Relaxed crystal structures

MnTe (P63/mmc), relaxed in HSE06+D3:
{"group": "P6_3/mmc", "cell": {"a": 4.067, "c": 6.521}, "sites": [["Mn", "2a", 0, 0, 0], ["Te", "2c", "1/3", "2/3", 0.25]]}

RbMn4AsTe3 (Cmcm), relaxed in r2SCAN+rVV10:
{"group": "Cmcm", "cell": {"a": 6.027, "b": 15.244, "c": 12.247}, "sites": [["Rb", "4c", 0, 0.9927, 0.25], ["Mn", "16h", 0.2403, 0.2547, 0.1291], ["As", "4c", 0, 0.3474, 0.25], ["Te", "4c", 0, 0.644, 0.25], ["Te", "8f", 0, 0.1422, 0.0007]]}

KMn4AsTe3 (Cmcm), relaxed in r2SCAN+rVV10:
{"group": "Cmcm", "cell": {"a": 5.998, "b": 14.867, "c": 12.188}, "sites": [["K", "4c", 0, 0.9908, 0.25], ["Mn", "16h", 0.2407, 0.254, 0.1291], ["As", "4c", 0, 0.3496, 0.25], ["Te", "4c", 0, 0.6395, 0.25], ["Te", "8f", 0, 0.1389, -0.0001]]}

KMn4AsTe3 (Cmcm), relaxed in r2SCAN+rVV10:
{"group": "Cmcm", "cell": {"a": 6.081, "b": 26.531, "c": 6.079}, "sites": [["K", "4c", 0, 0.25, 0.25], ["Mn", "16h", 0.2396, 0.1157, 0.5104], ["As", "4c", 0, 0.8291, 0.25], ["Te", "4c", 0, 0.6765, 0.25], ["Te", "4c", 0, 0.0535, 0.25], ["Te", "4c", 0, 0.4465, 0.25]]}

RbMn4SbTe3 (Cmcm), relaxed in r2SCAN+rVV10:
{"group": "Cmcm", "cell": {"a": 6.147, "b": 15.525, "c": 12.306}, "sites": [["Rb", "4c", 0, 1.0002, 0.25], ["Mn", "16h", 0.2429, 0.2554, 0.1275], ["Sb", "4c", 0, 0.3634, 0.25], ["Te", "4c", 0, 0.6487, 0.25], ["Te", "8f", 0, 0.1448, 0.0029]]}

CsMn4AsTe3 (Cmcm), relaxed in r2SCAN+rVV10:
{"group": "Cmcm", "cell": {"a": 6.053, "b": 15.933, "c": 12.305}, "sites": [["Cs", "4c", 0, 0.9932, 0.25], ["Mn", "16h", 0.2399, 0.2546, 0.1294], ["As", "4c", 0, 0.3429, 0.25], ["Te", "4c", 0, 0.6494, 0.25], ["Te", "8f", 0, 0.1476, 0.0007]]}

CsMn4AsTe3 (C2/m), relaxed in r2SCAN+rVV10:
{"group": "C2/m", "cell": {"a": 12.097, "b": 12.339, "c": 8.502, "beta": 110.75}, "sites": [["Cs", "2c", 0, 0, 0.5], ["Cs", "2d", 0, 0.5, 0.5], ["Mn", "4g", 0, 0.1145, 0], ["Mn", "4g", 0, 0.3709, 0], ["Mn", "8j", 0.2457, 0.121, 0.0156], ["As", "4i", 0.1684, 0, 0.1868], ["Te", "4i", 0.6759, 0, 0.1982], ["Te", "8j", 0.9257, 0.2485, 0.2059]]}

LiMn4AsTe3 (Pmmn), relaxed in r2SCAN+rVV10:
{"group": "Pmmn", "origin": 2, "cell": {"a": 4.293, "b": 4.245, "c": 25.309}, "sites": [["Li", "2b", 0.25, 0.75, 0.1104], ["Mn", "2b", 0.25, 0.75, 0.9974], ["Mn", "2b", 0.25, 0.75, 0.2564], ["Mn", "2b", 0.25, 0.75, 0.4994], ["Mn", "2b", 0.25, 0.75, 0.7437], ["As", "2a", 0.25, 0.25, 0.0556], ["Te", "2a", 0.25, 0.25, 0.3217], ["Te", "2a", 0.25, 0.25, 0.5659], ["Te", "2a", 0.25, 0.25, 0.8103]]}

MnTe (P21/m), relaxed in r2SCAN+rVV10:
{"group": "P2_1/m", "cell": {"a": 6.09, "b": 4.357, "c": 22.116, "beta": 89.56}, "sites": [["Mn", "2e", 0.9993, 0.25, 0.049], ["Mn", "2e", 0.0004, 0.25, 0.852], ["Mn", "2e", 0.9989, 0.25, 0.2449], ["Mn", "2e", 0.0064, 0.25, 0.6529], ["Mn", "2e", 0.4949, 0.25, 0.4465], ["Te", "2e", 0.2681, 0.25, 0.9501], ["Te", "2e", 0.2676, 0.25, 0.1465], ["Te", "2e", 0.2683, 0.25, 0.7525], ["Te", "2e", 0.2571, 0.25, 0.343], ["Te", "2e", 0.2422, 0.25, 0.5475]]}

Rb2Mn3Te4 (P42/mcm), relaxed in r2SCAN+rVV10:
{"group": "P4_2/mcm", "cell": {"a": 6.263, "c": 14.956}, "sites": [["Rb", "4j", 0.2483, 0.2483, 0.5], ["Mn", "2b", 0, 0, 0.25], ["Mn", "4e", 0, 0.5, 0.25], ["Te", "8o", 0.2472, 0.2472, 0.1439]]}

Rb2Mn3Te4 (Ccce), relaxed in r2SCAN+rVV10:
{"group": "Ccce", "origin": 1, "cell": {"a": 6.303, "b": 14.976, "c": 12.509}, "sites": [["Rb", "8h", 0.25, 0.25, 0.1247], ["Mn", "4b", 0, 0, 0.5], ["Mn", "8g", 0, 0, 0.2459], ["Te", "16i", 0.2406, 0.1067, 0.3723]]}
